Relaxed structures from a DFT study of Sb on C's site in C (Fd-3m)

They can include metastable forms and reference structures, such as a clean host or a free molecule. Learned potentials proposed many of the starting structures, and made any amorphous part.

A periodic cell (C255Sb, charge +1), relaxed in HSE06:
256
Lattice="-7.0907 7.0907 7.0907 7.0907 -7.0907 7.0907 7.0907 7.0907 -7.0907" pbc="T T T"
C 6.2 6.201 -6.197
C 7.085 5.321 -5.316
C 5.317 7.09 -5.313
C 6.201 4.431 -4.431
C 4.432 6.204 -4.429
C 3.55 3.546 -3.544
C 7.085 3.546 -3.546
C 5.318 5.318 -3.545
C 3.551 7.096 -3.544
C 2.669 2.662 -2.655
C 9.729 2.659 -2.659
C 4.434 4.431 -2.659
C 7.97 4.434 -2.662
C 2.671 6.217 -2.659
C 6.203 6.204 -2.661
C 4.433 7.979 -2.661
C 3.55 1.773 -1.772
C 7.085 1.772 -1.772
C 5.319 3.539 -1.778
C 8.855 3.547 -1.771
C 1.794 3.555 -1.762
C 3.551 5.321 -1.774
C 7.089 5.314 -1.778
C 1.776 7.096 -1.774
C 5.318 7.09 -1.777
C 3.544 8.864 -1.777
C 10.572 1.753 -1.709
C 2.665 0.89 -0.883
C 6.201 0.887 -0.886
C 4.434 2.658 -0.886
C 7.97 2.655 -0.883
C 2.67 4.437 -0.88
C 6.204 4.419 -0.899
C 0.892 6.216 -0.88
C 4.435 6.201 -0.893
C 2.655 7.98 -0.893
C 9.704 0.881 -0.84
C 0.931 2.664 -0.84
C 0.001 -0.002 0.008
C 3.546 0.005 -0.003
C 7.085 0.001 0.004
C 10.626 -0.01 0.022
C 1.795 1.776 0.024
C 5.318 1.772 0
C 8.84 1.769 0.024
C 3.551 3.544 0.004
C 7.089 3.539 -0.003
C 0.009 3.555 0.022
C 1.776 5.322 0.004
C 5.321 5.294 -0.023
C -0.002 7.096 0.004
C 3.543 7.089 -0.007
C 1.749 8.866 -0.023
C 6.209 6.159 0.841
C 2.613 9.755 0.841
C 2.653 -0.875 0.881
C 6.2 -0.88 0.884
C 9.743 -0.893 0.898
C 0.889 0.89 0.893
C 4.432 0.889 0.887
C 7.964 0.886 0.899
C 11.518 0.883 0.897
C -0.883 2.662 0.897
C 2.671 2.659 0.899
C 6.203 2.656 0.887
C 9.746 2.655 0.893
C 0.892 4.437 0.898
C 4.435 4.425 0.884
C 7.982 4.42 0.881
C -0.887 6.217 0.899
C 2.66 6.206 0.888
C 0.879 7.98 0.884
C 4.431 7.977 0.866
C 0.874 11.528 0.881
C 5.337 7.027 1.709
C 3.481 8.883 1.71
C 3.535 -1.752 1.763
C 7.092 -1.765 1.771
C 10.637 -1.776 1.779
C 1.769 0.005 1.774
C 5.317 0.004 1.772
C 8.859 0.001 1.779
C 0 1.773 1.778
C 3.551 1.773 1.779
C 7.084 1.771 1.779
C 10.635 1.771 1.778
C -1.772 3.546 1.778
C 1.776 3.544 1.779
C 5.318 3.54 1.772
C 8.866 3.539 1.774
C -0.002 5.321 1.779
C 3.543 5.31 1.771
C 7.1 5.296 1.763
C -1.772 7.096 1.779
C 1.765 7.089 1.771
C -0.005 8.864 1.772
C -1.774 10.63 1.779
C 1.751 10.646 1.763
C 9.756 -2.656 2.663
C 2.613 -2.614 2.654
C 6.204 -2.639 2.66
C 0.873 -0.874 2.659
C 4.428 -0.877 2.656
C 7.98 -0.88 2.663
C -0.889 0.888 2.662
C 2.659 0.889 2.66
C 6.202 0.888 2.662
C 9.749 0.887 2.662
C -2.657 2.656 2.662
C 0.886 2.658 2.662
C 4.433 2.656 2.662
C 7.976 2.656 2.66
C -0.888 4.431 2.662
C 2.655 4.425 2.663
C 6.207 4.421 2.656
C -2.657 6.204 2.66
C 0.879 6.201 2.663
C 4.431 6.184 2.66
C -0.889 7.979 2.662
C 2.638 7.977 2.66
C -2.657 9.747 2.662
C 0.876 9.753 2.656
C 3.481 -3.482 3.526
C 5.318 -1.758 3.546
C 1.749 -1.75 3.543
C 8.886 -1.75 3.549
C -0.006 0.005 3.545
C 3.544 0.004 3.545
C 7.091 0.004 3.547
C -1.773 1.772 3.546
C 1.772 1.772 3.546
C 5.318 1.772 3.546
C 8.863 1.772 3.546
C -3.54 3.539 3.545
C -0.006 3.539 3.547
C 3.544 3.54 3.547
C 7.091 3.54 3.545
C -1.773 5.318 3.546
C 1.749 5.294 3.549
C 5.318 5.303 3.546
C -3.541 7.09 3.545
C -0.005 7.09 3.547
C -1.773 8.863 3.546
C 1.757 8.863 3.546
C 7.154 -3.482 3.566
C 3.481 7.027 3.566
C 4.431 -2.639 4.432
C 8.022 -2.614 4.437
C 2.655 -0.88 4.429
C 6.207 -0.877 4.436
C 0.886 0.887 4.429
C 4.433 0.888 4.43
C 7.976 0.889 4.431
C -0.889 2.656 4.43
C 2.659 2.656 4.431
C 6.202 2.656 4.43
C 9.749 2.658 4.429
C -2.659 4.431 4.429
C 0.873 4.419 4.432
C 4.428 4.421 4.436
C 7.98 4.425 4.429
C -4.426 6.201 4.429
C -0.89 6.204 4.431
C 2.613 6.159 4.437
C 6.204 6.184 4.432
C -2.657 7.979 4.43
C 0.876 7.973 4.436
C -0.889 9.747 4.43
C 6.395 -4.24 4.624
C 4.24 7.785 4.624
C 3.543 -1.765 5.32
C 7.1 -1.752 5.328
C 1.776 0.001 5.313
C 5.318 0.004 5.319
C 0 1.771 5.314
C 3.551 1.771 5.313
C 7.084 1.773 5.313
C -1.774 3.546 5.314
C 1.769 3.539 5.317
C 5.317 3.54 5.319
C 8.859 3.544 5.313
C -3.545 5.321 5.313
C -0.006 5.314 5.317
C 3.535 5.296 5.328
C 7.092 5.31 5.32
C -5.311 7.089 5.32
C -1.774 7.096 5.313
C 1.751 7.08 5.328
C 7.154 -5.298 5.382
C 5.337 -3.482 5.382
C 5.298 7.027 5.382
C 6.204 -6.204 6.225
C 4.431 -4.432 6.225
C 2.66 -2.661 6.203
C 0.892 -0.892 6.193
C 4.435 -0.88 6.208
C -0.883 0.883 6.195
C 2.671 0.886 6.192
C 6.203 0.889 6.205
C -2.663 2.662 6.195
C 0.889 2.655 6.198
C 4.432 2.656 6.205
C 7.964 2.659 6.192
C -4.438 4.437 6.193
C -0.89 4.434 6.198
C 2.653 4.42 6.211
C 6.2 4.425 6.208
C -2.659 6.217 6.192
C 0.874 6.198 6.211
C 6.209 -2.614 6.25
C 4.426 6.159 6.25
C 5.318 -5.318 7.106
C 3.543 -3.544 7.099
C 1.776 -1.777 7.087
C 5.321 -1.75 7.114
C 0.009 -0.01 7.07
C 3.551 0.001 7.088
C -1.773 1.772 7.076
C 1.795 1.769 7.068
C 5.318 1.772 7.091
C 0.001 3.547 7.084
C 3.546 3.539 7.095
C 7.085 3.544 7.088
C -3.556 3.555 7.07
C -5.322 5.322 7.087
C -1.776 5.341 7.068
C 1.768 5.314 7.095
C 5.314 5.294 7.114
C 0.931 0.881 7.932
C -2.665 4.477 7.932
C 4.435 -2.656 7.984
C 2.67 -0.892 7.972
C 4.434 0.887 7.978
C -0.887 2.659 7.957
C 2.665 2.655 7.974
C 6.201 2.658 7.978
C 0.884 4.43 7.979
C 4.431 4.419 7.99
C 0.063 1.753 8.8
C -1.793 3.609 8.8
C 3.551 -1.776 8.865
C 1.793 -0.01 8.854
C 3.55 1.771 8.863
C 1.78 3.547 8.862
C -0.695 0.695 9.559
C -2.851 2.85 9.559
C 0.931 -0.932 9.745
C 2.669 0.883 9.747
C 2.671 -2.672 9.75
C 0.906 2.659 9.75
C 1.795 -1.796 10.633
C 0.063 -0.064 10.617
Sb -1.773 1.772 10.636
C 1.787 1.772 10.636
C 0.906 0.886 11.523
C 0.884 -0.885 13.294

A periodic cell (C255Sb, net moment 1 μB), relaxed in HSE06:
256
Lattice="-7.0907 7.0907 7.0907 7.0907 -7.0907 7.0907 7.0907 7.0907 -7.0907" pbc="T T T"
C 5.259 5.376 -3.581
Sb 7.028 3.607 -3.484
C 3.544 10.635 -3.545
C 9.77 2.664 -2.655
C 4.423 4.425 -2.666
C 6.21 6.212 -2.666
C 4.429 7.98 -2.663
C 8.224 4.634 -2.457
C 10.642 1.773 -1.772
C 3.542 5.316 -1.775
C 5.319 7.093 -1.775
C 3.547 8.863 -1.777
C 5.259 3.51 -1.715
C 8.943 3.573 -1.707
C 7.125 5.376 -1.715
C 9.746 0.889 -0.89
C 7.976 2.659 -0.869
C 2.655 4.428 -0.884
C 6.21 4.425 -0.879
C 4.435 6.2 -0.891
C 2.663 7.972 -0.895
C 2.658 11.518 -0.891
C 4.38 2.64 -0.835
C 7.085 -0.029 0.028
C 1.765 1.773 0.004
C 5.304 1.756 0.024
C 8.863 1.772 0.005
C 0 3.546 0.001
C 3.522 3.538 0.023
C 7.091 3.544 0.011
C 1.772 5.313 -0.003
C 5.319 5.316 0.003
C 3.549 7.087 -0.004
C 1.778 8.857 -0.015
C 2.655 -0.89 0.889
C 6.203 -0.903 0.902
C 0.881 0.892 0.883
C 4.425 0.877 0.9
C 7.972 0.883 0.893
C 11.515 0.9 0.877
C -0.886 2.662 0.887
C 2.645 2.659 0.9
C 6.2 2.654 0.894
C 9.753 2.663 0.893
C 0.885 4.429 0.887
C 4.429 4.428 0.89
C 7.981 4.435 0.894
C -0.883 6.199 0.886
C 2.663 6.196 0.882
C 6.207 6.206 0.89
C 0.886 7.943 0.852
C 4.439 7.972 0.882
C 2.692 9.749 0.852
C 0.88 11.526 0.865
C 0.011 8.817 1.726
C 1.819 10.624 1.726
C -0.029 12.474 1.692
C 3.552 -1.772 1.774
C 7.089 -1.78 1.78
C 1.772 0.005 1.772
C 5.319 -0.006 1.781
C 8.856 0.004 1.773
C 12.395 0.024 1.756
C -0.002 1.776 1.772
C 3.541 1.773 1.779
C 7.088 1.772 1.776
C 10.631 1.779 1.773
C -1.766 3.546 1.78
C 1.765 3.544 1.779
C 5.316 3.544 1.775
C 8.863 3.547 1.776
C 0.001 5.314 1.774
C 3.547 5.313 1.773
C 7.091 5.319 1.775
C -1.774 7.083 1.774
C 1.778 7.076 1.766
C 5.322 7.088 1.773
C 3.559 8.857 1.766
C -1.09 11.725 2.411
C 1.04 9.596 2.505
C 11.471 -0.836 2.64
C 2.679 -2.655 2.664
C 6.206 -2.662 2.663
C 9.741 -2.655 2.654
C 0.885 -0.869 2.659
C 4.439 -0.883 2.665
C 7.974 -0.887 2.66
C -0.891 0.894 2.654
C 2.662 0.892 2.663
C 6.205 0.886 2.662
C 9.736 0.899 2.659
C -2.659 2.661 2.66
C 0.883 2.66 2.662
C 4.431 2.66 2.661
C 7.973 2.662 2.66
C -0.884 4.429 2.663
C 2.657 4.429 2.659
C 6.205 4.43 2.659
C 9.749 4.43 2.662
C -2.663 6.196 2.665
C 0.887 6.196 2.657
C 4.44 6.195 2.658
C 7.975 6.204 2.661
C 2.692 7.943 2.658
C -0.891 7.956 2.664
C 3.559 -3.543 3.548
C 7.091 -3.545 3.546
C 5.324 -1.771 3.549
C 8.86 -1.772 3.544
C 0.001 0.01 3.544
C 7.091 0 3.546
C 10.612 0.023 3.538
C -1.774 1.775 3.544
C 1.773 1.776 3.547
C 5.325 1.78 3.546
C 8.856 1.779 3.544
C -0.002 3.544 3.546
C 3.544 3.546 3.544
C 7.089 3.546 3.544
C -1.775 5.312 3.549
C 1.771 5.314 3.544
C 5.321 5.314 3.542
C 8.855 5.311 3.546
C -0.003 7.076 3.548
C 3.561 7.074 3.542
C 1.819 8.817 3.533
C 1.852 -1.707 3.573
C 3.573 0.027 3.551
C -1.839 8.783 3.573
C 6.206 -4.428 4.429
C 9.741 -4.436 4.435
C 4.444 -2.653 4.438
C 7.976 -2.66 4.43
C 6.208 -0.885 4.432
C 9.746 -0.884 4.428
C 2.712 -0.835 4.439
C 0.89 0.894 4.435
C 4.447 0.902 4.432
C 7.976 0.887 4.43
C -0.886 2.659 4.43
C 2.658 2.662 4.43
C 6.206 2.663 4.429
C 9.748 2.659 4.43
C -2.661 4.427 4.432
C 0.881 4.429 4.429
C 4.429 4.432 4.427
C 7.972 4.429 4.429
C -0.893 6.191 4.438
C 2.658 6.199 4.427
C 6.203 6.206 4.427
C -2.712 7.923 4.439
C 0.88 7.956 4.435
C 4.436 7.977 4.427
C -1.089 9.502 4.634
C 7.089 -5.311 5.311
C 5.324 -3.542 5.319
C 8.86 -3.547 5.319
C 3.573 -1.758 5.333
C 7.093 -1.776 5.315
C 1.788 0.024 5.331
C 5.327 0.006 5.319
C 8.863 -0.003 5.313
C 0 1.775 5.319
C 3.55 1.781 5.317
C 7.091 1.774 5.314
C -1.77 3.542 5.314
C 1.764 3.546 5.311
C 5.316 3.548 5.312
C 8.862 3.544 5.314
C -3.552 5.309 5.319
C -0.004 5.312 5.319
C 3.538 5.319 5.309
C 7.087 5.319 5.312
C -1.788 7.062 5.333
C 1.771 7.083 5.319
C 5.317 7.097 5.309
C -3.57 8.847 5.331
C -0.028 8.783 5.384
C 6.203 -6.188 6.188
C 4.439 -4.426 6.208
C 7.974 -4.431 6.204
C 6.208 -2.659 6.206
C 4.449 -0.877 6.214
C 7.977 -0.896 6.195
C -0.883 0.889 6.206
C 2.667 0.9 6.211
C 6.208 0.886 6.199
C -2.651 2.658 6.195
C 0.885 2.661 6.204
C 4.427 2.665 6.196
C 7.978 2.657 6.196
C -0.888 4.427 6.206
C 2.642 4.432 6.188
C 6.197 4.438 6.191
C -2.669 6.186 6.214
C 0.88 6.196 6.208
C 4.422 6.213 6.186
C 7.97 6.208 6.196
C -4.446 7.968 6.211
C 2.712 -2.652 6.256
C 0.904 -0.836 6.255
C -0.894 7.923 6.256
C 7.085 -7.063 7.062
C 5.319 -5.31 7.085
C 3.573 -3.54 7.118
C 1.788 -1.759 7.115
C 5.327 -1.772 7.097
C 0.006 0.023 7.114
C 3.552 0.006 7.097
C 7.094 -0.017 7.074
C -1.769 1.772 7.088
C 1.772 1.779 7.095
C 5.316 1.773 7.083
C -3.529 3.541 7.074
C -0.001 3.544 7.091
C 7.087 3.548 7.076
C 3.517 3.551 7.062
C -5.32 5.319 7.083
C -1.774 5.308 7.097
C 1.764 5.317 7.085
C 5.302 5.333 7.062
C -3.552 7.083 7.097
C 3.539 7.096 7.083
C 4.379 4.438 7.923
C 6.197 6.256 7.923
C 4.448 -2.659 7.993
C 2.667 -0.88 7.991
C 0.886 0.899 7.99
C 4.434 0.889 7.98
C -0.885 2.659 7.978
C 2.652 2.663 7.973
C 6.2 2.664 7.956
C -2.655 4.427 7.977
C 0.883 4.43 7.977
C 2.644 6.211 7.968
C 5.251 3.573 8.782
C 3.52 5.331 8.847
C 3.551 -1.774 8.872
C 1.772 0.004 8.87
C 0.001 1.779 8.87
C 3.54 1.772 8.863
C -1.77 3.544 8.864
C 1.769 3.547 8.863
C -0.885 0.887 9.75
C -2.651 2.657 9.748
C 4.413 2.659 9.75
C 2.652 0.883 9.754
C 0.884 2.662 9.753
C -0.001 0 10.635
C 3.517 -0.029 10.641
C -1.77 1.774 10.634
C 1.769 1.772 10.638
C 3.534 3.544 10.634
C 2.642 -0.903 11.523
C 0.883 0.886 11.521
C 1.764 -0.006 12.407

A periodic cell (C255Sb, charge +1), relaxed in DD-r2SCAN (17.3% exact exchange):
256
Lattice="-7.0916 7.0916 7.0916 7.0916 -7.0916 7.0916 7.0916 7.0916 -7.0916" pbc="T T T"
C 6.201 6.202 -6.198
C 7.085 5.322 -5.317
C 5.317 7.091 -5.313
C 6.201 4.432 -4.431
C 4.432 6.205 -4.429
C 3.55 3.546 -3.545
C 7.086 3.546 -3.546
C 5.318 5.319 -3.545
C 3.55 7.097 -3.544
C 2.669 2.663 -2.655
C 9.729 2.659 -2.659
C 4.434 4.432 -2.66
C 7.97 4.435 -2.662
C 2.671 6.218 -2.659
C 6.203 6.205 -2.662
C 4.433 7.98 -2.661
C 3.55 1.774 -1.772
C 7.086 1.772 -1.772
C 5.319 3.54 -1.778
C 8.856 3.547 -1.771
C 1.794 3.556 -1.763
C 3.551 5.322 -1.774
C 7.089 5.315 -1.778
C 1.775 7.097 -1.774
C 5.319 7.091 -1.777
C 3.544 8.865 -1.777
C 10.573 1.752 -1.709
C 2.665 0.89 -0.883
C 6.201 0.887 -0.886
C 4.434 2.658 -0.886
C 7.97 2.656 -0.883
C 2.67 4.438 -0.88
C 6.204 4.42 -0.899
C 0.891 6.217 -0.88
C 4.435 6.202 -0.893
C 2.655 7.981 -0.893
C 9.705 0.882 -0.841
C 0.931 2.664 -0.841
C 0.001 -0.002 0.008
C 3.546 0.006 -0.003
C 7.085 0.001 0.004
C 10.626 -0.01 0.022
C 1.795 1.776 0.023
C 5.318 1.773 0
C 8.84 1.769 0.023
C 3.551 3.544 0.004
C 7.089 3.54 -0.003
C 0.009 3.556 0.022
C 1.776 5.322 0.004
C 5.321 5.296 -0.023
C -0.002 7.097 0.004
C 3.543 7.09 -0.007
C 1.749 8.868 -0.023
C 6.209 6.16 0.842
C 2.613 9.756 0.842
C 2.652 -0.875 0.881
C 6.201 -0.88 0.884
C 9.744 -0.892 0.898
C 0.889 0.89 0.894
C 4.432 0.889 0.887
C 7.964 0.887 0.899
C 11.519 0.883 0.897
C -0.884 2.663 0.897
C 2.671 2.659 0.899
C 6.203 2.656 0.887
C 9.747 2.656 0.894
C 0.891 4.438 0.898
C 4.435 4.425 0.884
C 7.983 4.421 0.881
C -0.888 6.218 0.899
C 2.66 6.207 0.888
C 0.879 7.981 0.884
C 4.431 7.978 0.866
C 0.874 11.53 0.881
C 5.338 7.028 1.71
C 3.481 8.885 1.71
C 3.535 -1.751 1.763
C 7.092 -1.765 1.772
C 10.638 -1.776 1.779
C 1.768 0.006 1.775
C 5.317 0.005 1.773
C 8.86 0.001 1.779
C 0 1.774 1.778
C 3.55 1.774 1.779
C 7.085 1.772 1.779
C 10.636 1.772 1.778
C -1.773 3.546 1.778
C 1.775 3.544 1.779
C 5.319 3.541 1.773
C 8.867 3.54 1.775
C -0.002 5.322 1.779
C 3.543 5.311 1.772
C 7.101 5.297 1.763
C -1.773 7.097 1.779
C 1.764 7.09 1.772
C -0.006 8.865 1.773
C -1.775 10.632 1.779
C 1.75 10.647 1.763
C 9.757 -2.656 2.663
C 2.613 -2.614 2.655
C 6.204 -2.638 2.66
C 0.873 -0.874 2.66
C 4.428 -0.876 2.656
C 7.98 -0.88 2.663
C -0.89 0.889 2.662
C 2.658 0.889 2.66
C 6.202 0.889 2.662
C 9.75 0.887 2.663
C -2.658 2.657 2.662
C 0.885 2.659 2.663
C 4.433 2.657 2.662
C 7.977 2.656 2.661
C -0.888 4.432 2.663
C 2.655 4.425 2.663
C 6.208 4.422 2.656
C -2.658 6.205 2.66
C 0.879 6.202 2.663
C 4.431 6.184 2.66
C -0.89 7.98 2.662
C 2.637 7.978 2.66
C -2.658 9.749 2.662
C 0.875 9.754 2.656
C 3.481 -3.483 3.525
C 5.318 -1.758 3.546
C 1.749 -1.75 3.543
C 8.887 -1.75 3.55
C -0.007 0.005 3.545
C 3.544 0.005 3.545
C 7.091 0.005 3.547
C -1.774 1.773 3.546
C 1.772 1.773 3.546
C 5.318 1.773 3.546
C 8.863 1.773 3.546
C -3.541 3.54 3.545
C -0.007 3.54 3.547
C 3.544 3.541 3.547
C 7.091 3.541 3.545
C -1.774 5.319 3.546
C 1.749 5.296 3.55
C 5.318 5.303 3.546
C -3.542 7.091 3.545
C -0.006 7.091 3.547
C -1.774 8.864 3.546
C 1.757 8.864 3.546
C 7.154 -3.483 3.567
C 3.481 7.028 3.567
C 4.431 -2.638 4.432
C 8.022 -2.614 4.437
C 2.655 -0.88 4.429
C 6.208 -0.876 4.436
C 0.885 0.887 4.43
C 4.433 0.889 4.43
C 7.977 0.889 4.432
C -0.89 2.657 4.43
C 2.658 2.656 4.432
C 6.202 2.657 4.43
C 9.75 2.659 4.43
C -2.66 4.432 4.43
C 0.873 4.42 4.432
C 4.428 4.422 4.436
C 7.98 4.425 4.429
C -4.426 6.202 4.429
C -0.89 6.205 4.432
C 2.613 6.16 4.437
C 6.204 6.184 4.432
C -2.658 7.98 4.43
C 0.875 7.974 4.436
C -0.89 9.749 4.43
C 6.394 -4.243 4.622
C 4.241 7.788 4.622
C 3.543 -1.765 5.321
C 7.101 -1.751 5.329
C 1.775 0.001 5.313
C 5.319 0.005 5.32
C 0 1.772 5.314
C 3.55 1.772 5.314
C 7.085 1.774 5.314
C -1.775 3.546 5.314
C 1.768 3.54 5.318
C 5.317 3.541 5.32
C 8.86 3.544 5.313
C -3.546 5.322 5.313
C -0.007 5.315 5.318
C 3.535 5.297 5.329
C 7.092 5.311 5.321
C -5.312 7.09 5.321
C -1.775 7.097 5.314
C 1.75 7.081 5.329
C 7.154 -5.298 5.382
C 5.338 -3.483 5.382
C 5.297 7.028 5.382
C 6.204 -6.205 6.227
C 4.431 -4.433 6.227
C 2.66 -2.661 6.204
C 0.891 -0.892 6.194
C 4.435 -0.88 6.209
C -0.884 0.883 6.195
C 2.671 0.887 6.193
C 6.203 0.889 6.205
C -2.664 2.663 6.195
C 0.889 2.656 6.199
C 4.432 2.656 6.205
C 7.964 2.659 6.193
C -4.439 4.438 6.194
C -0.891 4.435 6.199
C 2.652 4.421 6.211
C 6.201 4.425 6.209
C -2.66 6.218 6.193
C 0.874 6.199 6.211
C 6.209 -2.614 6.251
C 4.426 6.16 6.251
C 5.318 -5.319 7.107
C 3.543 -3.544 7.1
C 1.776 -1.777 7.088
C 5.321 -1.75 7.115
C 0.009 -0.01 7.07
C 3.551 0.001 7.089
C -1.774 1.773 7.077
C 1.795 1.769 7.069
C 5.318 1.773 7.092
C 0.001 3.547 7.084
C 3.546 3.54 7.095
C 7.085 3.544 7.089
C -3.557 3.556 7.07
C -5.324 5.322 7.088
C -1.777 5.342 7.069
C 1.768 5.315 7.096
C 5.314 5.296 7.115
C 0.931 0.882 7.933
C -2.665 4.477 7.933
C 4.435 -2.656 7.985
C 2.67 -0.892 7.973
C 4.434 0.887 7.979
C -0.888 2.659 7.957
C 2.665 2.656 7.975
C 6.201 2.658 7.979
C 0.884 4.431 7.98
C 4.431 4.42 7.991
C 0.062 1.752 8.802
C -1.795 3.609 8.802
C 3.551 -1.776 8.866
C 1.794 -0.01 8.855
C 3.55 1.772 8.864
C 1.779 3.547 8.863
C -0.698 0.697 9.562
C -2.85 2.849 9.562
C 0.931 -0.932 9.747
C 2.669 0.883 9.748
C 2.671 -2.672 9.752
C 0.907 2.659 9.752
C 1.795 -1.796 10.634
C 0.062 -0.063 10.617
Sb -1.774 1.773 10.638
C 1.787 1.773 10.638
C 0.907 0.887 11.524
C 0.884 -0.885 13.296
